Relaxed surfaces of Cu2InCd5S8 (P-42m)

Miller indices refer to the conventional cell with roughly a = 5.7 Å, c = 11.4 Å. A slab's termination, or an adsorbate's site, needn't be the most stable one. Unless it was free, the lattice is the bulk crystal's, which may come from another functional.

A (110) slab (20 Cd, 8 Cu, 4 In and 32 S atoms), relaxed in RPBE with the first 32 atoms held:
64
Lattice="8.2267 0 0 0 11.7257 0 0 0 28.9204" pbc="T T F"
S 0 10.351 5.865
S 0 4.613 5.995
S 4.113 4.593 5.996
S 4.113 10.452 6.063
Cd 2.007 3.275 6.525
Cd 6.22 3.275 6.525
Cd 2.071 9.124 6.47
Cd 6.156 9.124 6.47
Cu 0 5.739 8.007
Cu 4.113 11.669 8.035
S 2.201 1.359 8.13
S 6.026 1.359 8.13
In 4.113 5.892 8.145
S 1.932 7.19 8.143
S 6.295 7.19 8.143
Cd 0 11.694 8.077
S 0 4.518 10.092
S 4.113 10.346 10.053
Cd 2.057 2.904 10.197
Cd 6.17 2.904 10.197
Cd 2.057 8.822 10.197
Cd 6.17 8.822 10.197
S 4.113 4.518 10.302
S 0 10.346 10.341
Cu 0 0 12.254
Cd 4.113 0 12.254
S 1.913 1.379 12.254
S 6.314 1.379 12.254
In 0 5.863 12.254
Cu 4.113 5.863 12.254
S 2.161 7.208 12.254
S 6.065 7.208 12.254
S 4.113 4.511 14.199
S 0 10.333 14.166
Cd 2.06 2.884 14.334
Cd 6.167 2.884 14.334
Cd 2.051 8.802 14.336
Cd 6.176 8.802 14.336
S 0 4.506 14.397
S 4.113 10.329 14.436
Cu 0 5.862 16.319
Cu 4.113 11.704 16.327
S 2.203 1.359 16.387
S 6.024 1.359 16.387
In 4.113 5.852 16.351
S 1.952 7.211 16.41
S 6.275 7.211 16.41
Cd 0 11.701 16.356
S 0 4.399 18.205
S 4.113 10.296 18.251
Cd 2.061 2.805 18.544
Cd 6.166 2.805 18.544
S 4.113 4.455 18.478
Cd 2.083 8.778 18.575
Cd 6.144 8.778 18.575
S 0 10.319 18.579
Cu 0 0.36 20.032
In 0 6.139 19.978
Cu 4.113 6.205 19.98
Cd 4.113 0.294 20.118
S 1.915 1.358 20.632
S 6.311 1.358 20.632
S 2.153 7.16 20.616
S 6.074 7.16 20.616

A (110) slab with CO2H added as an adsorbate (1 C, 20 Cd, 8 Cu, 1 H, 4 In, 2 O and 32 S atoms), relaxed in RPBE with the first 32 atoms held:
68
Lattice="8.2267 0 0 0 11.7257 0 0 0 28.9204" pbc="T T F"
S 1.914 1.356 5.798
S 6.313 1.356 5.798
S 2.154 7.181 5.82
S 6.073 7.181 5.82
Cd 4.113 0.291 6.3
Cu 0 0.356 6.399
In 0 6.154 6.437
Cu 4.113 6.219 6.446
Cd 2.064 2.804 7.885
Cd 6.163 2.804 7.885
S 4.113 4.461 7.936
Cd 2.079 8.771 7.886
Cd 6.147 8.771 7.886
S 0 10.318 7.856
S 0 4.403 8.198
S 4.113 10.296 8.172
Cd 0 0 10.053
Cu 4.113 0 10.053
S 2.2 1.379 10.053
S 6.026 1.379 10.053
Cu 0 5.863 10.053
In 4.113 5.863 10.053
S 1.952 7.208 10.053
S 6.275 7.208 10.053
S 0 4.518 12.005
S 4.113 10.346 11.966
Cd 2.057 2.904 12.11
Cd 6.17 2.904 12.11
Cd 2.057 8.822 12.11
Cd 6.17 8.822 12.11
S 4.113 4.518 12.215
S 0 10.346 12.254
Cd 4.108 11.724 14.147
Cu 8.223 0.008 14.159
S 1.912 1.381 14.175
S 6.306 1.379 14.173
Cu 4.108 5.847 14.171
In 8.224 5.846 14.172
S 2.156 7.203 14.176
S 6.063 7.2 14.173
S 8.221 10.377 16.121
Cd 2.03 2.896 16.213
Cd 6.178 2.898 16.207
S 4.103 4.521 16.15
Cd 2.023 8.832 16.188
Cd 6.189 8.836 16.174
S 8.218 4.527 16.367
S 4.106 10.335 16.378
Cu 4.098 0.377 17.786
S 6.054 1.385 18.348
In 4.096 5.893 18.285
S 1.924 7.216 18.291
S 6.279 7.205 18.278
Cd 8.223 11.671 18.349
S 2.153 1.396 18.364
Cu 0 5.711 18.437
Cd 6.241 3.335 19.905
Cd 1.968 3.352 19.927
Cd 6.316 8.872 20.14
Cd 1.843 8.839 20.212
S 4.113 4.614 20.447
S 8.209 4.684 20.515
S 8.193 10.392 20.647
S 4.116 9.471 21.424
O 2.616 7.533 22.449
C 3.738 8.028 22.406
O 4.796 7.558 23.11
H 4.487 6.748 23.565

A (110) slab (20 Cd, 8 Cu, 4 In and 32 S atoms), relaxed in RPBE with the first 32 atoms held:
64
Lattice="8.2267 0 0 0 11.7257 0 0 0 28.9204" pbc="T T F"
S 1.914 1.356 5.798
S 6.313 1.356 5.798
S 2.154 7.181 5.82
S 6.073 7.181 5.82
Cd 4.113 0.291 6.3
Cu 0 0.356 6.399
In 0 6.154 6.437
Cu 4.113 6.219 6.446
Cd 2.064 2.804 7.885
Cd 6.163 2.804 7.885
S 4.113 4.461 7.936
Cd 2.079 8.771 7.886
Cd 6.147 8.771 7.886
S 0 10.318 7.856
S 0 4.403 8.198
S 4.113 10.296 8.172
Cd 0 0 10.053
Cu 4.113 0 10.053
S 2.2 1.379 10.053
S 6.026 1.379 10.053
Cu 0 5.863 10.053
In 4.113 5.863 10.053
S 1.952 7.208 10.053
S 6.275 7.208 10.053
S 0 4.518 12.005
S 4.113 10.346 11.966
Cd 2.057 2.904 12.11
Cd 6.17 2.904 12.11
Cd 2.057 8.822 12.11
Cd 6.17 8.822 12.11
S 4.113 4.518 12.215
S 0 10.346 12.254
Cu 0 0.003 14.162
S 1.912 1.381 14.169
S 6.314 1.381 14.169
Cu 4.113 5.84 14.186
In 0 5.856 14.17
S 2.163 7.203 14.171
S 6.063 7.203 14.171
Cd 4.113 11.721 14.151
S 8.226 10.359 16.079
Cd 2.041 2.902 16.217
Cd 6.184 2.903 16.217
S 4.112 4.516 16.15
Cd 2.022 8.799 16.239
Cd 6.202 8.8 16.239
S 8.226 4.539 16.359
S 4.112 10.325 16.353
Cu 4.111 0.358 17.777
S 2.148 1.354 18.318
S 6.075 1.354 18.318
In 4.112 5.935 18.298
S 1.938 7.239 18.318
S 6.285 7.239 18.319
Cu 8.225 5.813 18.407
Cd 8.225 11.551 18.38
Cd 2.012 3.299 19.906
Cd 6.212 3.3 19.906
S 4.112 4.59 20.427
S 8.225 4.635 20.4
Cd 2.116 8.886 20.405
Cd 6.107 8.885 20.406
S 8.225 10.221 20.546
S 4.112 8.864 21.779

A (110) slab with CO2H added as an adsorbate (1 C, 20 Cd, 8 Cu, 1 H, 4 In, 2 O and 32 S atoms), relaxed in RPBE with the first 32 atoms held:
68
Lattice="8.2267 0 0 0 11.7257 0 0 0 28.9204" pbc="T T F"
S 1.914 1.356 5.798
S 6.313 1.356 5.798
S 2.154 7.181 5.82
S 6.073 7.181 5.82
Cd 4.113 0.291 6.3
Cu 0 0.356 6.399
In 0 6.154 6.437
Cu 4.113 6.219 6.446
Cd 2.064 2.804 7.885
Cd 6.163 2.804 7.885
S 4.113 4.461 7.936
Cd 2.079 8.771 7.886
Cd 6.147 8.771 7.886
S 0 10.318 7.856
S 0 4.403 8.198
S 4.113 10.296 8.172
Cd 0 0 10.053
Cu 4.113 0 10.053
S 2.2 1.379 10.053
S 6.026 1.379 10.053
Cu 0 5.863 10.053
In 4.113 5.863 10.053
S 1.952 7.208 10.053
S 6.275 7.208 10.053
S 0 4.518 12.005
S 4.113 10.346 11.966
Cd 2.057 2.904 12.11
Cd 6.17 2.904 12.11
Cd 2.057 8.822 12.11
Cd 6.17 8.822 12.11
S 4.113 4.518 12.215
S 0 10.346 12.254
Cd 4.113 0.28 13.879
S 1.885 1.397 14.218
S 6.342 1.397 14.218
In 0 5.845 14.162
Cu 4.113 5.845 14.172
S 2.16 7.2 14.157
S 6.067 7.2 14.157
Cu 0 11.67 14.178
S 4.113 4.549 16.149
Cd 2.047 2.972 16.232
Cd 6.179 2.972 16.232
S 0 10.363 16.157
Cd 1.912 8.67 16.254
Cd 6.315 8.67 16.254
S 0 4.574 16.373
S 4.113 10.031 16.718
In 4.113 5.895 18.322
S 1.907 7.13 18.333
S 6.319 7.13 18.333
S 2.038 1.594 18.421
S 6.189 1.594 18.421
Cd 0 11.659 18.421
Cu 0 5.714 18.527
Cu 4.113 0.827 18.601
S 4.113 10.273 18.828
Cd 1.944 3.488 20.061
Cd 6.283 3.488 20.061
Cd 2.015 8.985 20.11
Cd 6.212 8.985 20.11
S 4.113 4.694 20.526
S 0 10.386 20.603
S 0 4.841 20.678
O 2.965 8.457 22.064
O 5.262 8.457 22.064
C 4.113 8.287 22.572
H 4.113 7.943 23.629

A (110) slab (20 Cd, 8 Cu, 4 In and 32 S atoms), relaxed in RPBE with the first 32 atoms held:
64
Lattice="8.2267 0 0 0 11.7257 0 0 0 28.9204" pbc="T T F"
S 1.914 1.356 5.798
S 6.313 1.356 5.798
S 2.154 7.181 5.82
S 6.073 7.181 5.82
Cd 4.113 0.291 6.3
Cu 0 0.356 6.399
In 0 6.154 6.437
Cu 4.113 6.219 6.446
Cd 2.064 2.804 7.885
Cd 6.163 2.804 7.885
S 4.113 4.461 7.936
Cd 2.079 8.771 7.886
Cd 6.147 8.771 7.886
S 0 10.318 7.856
S 0 4.403 8.198
S 4.113 10.296 8.172
Cd 0 0 10.053
Cu 4.113 0 10.053
S 2.2 1.379 10.053
S 6.026 1.379 10.053
Cu 0 5.863 10.053
In 4.113 5.863 10.053
S 1.952 7.208 10.053
S 6.275 7.208 10.053
S 0 4.518 12.005
S 4.113 10.346 11.966
Cd 2.057 2.904 12.11
Cd 6.17 2.904 12.11
Cd 2.057 8.822 12.11
Cd 6.17 8.822 12.11
S 4.113 4.518 12.215
S 0 10.346 12.254
Cd 4.113 0.332 13.8
S 1.885 1.39 14.228
S 6.342 1.39 14.228
In 0 5.823 14.171
Cu 4.113 5.84 14.15
S 2.16 7.193 14.161
S 6.067 7.193 14.161
Cu 0 11.671 14.164
S 4.113 4.542 16.15
Cd 2.063 2.942 16.235
Cd 6.163 2.942 16.235
Cd 1.911 8.701 16.186
Cd 6.316 8.701 16.186
S 0 10.405 16.232
S 0 4.519 16.381
S 4.113 10.034 16.855
In 4.113 5.892 18.288
S 1.871 7.076 18.254
S 6.356 7.076 18.254
Cd 0 0.091 18.44
S 2.06 1.644 18.495
S 6.166 1.644 18.495
Cu 0 5.585 18.523
Cu 4.113 0.842 18.697
S 4.113 10.269 18.979
Cd 1.854 9.078 19.719
Cd 6.373 9.078 19.719
Cd 1.943 3.576 20.082
Cd 6.284 3.576 20.082
S 4.113 4.806 20.548
S 0 10.378 20.694
S 0 4.904 20.753
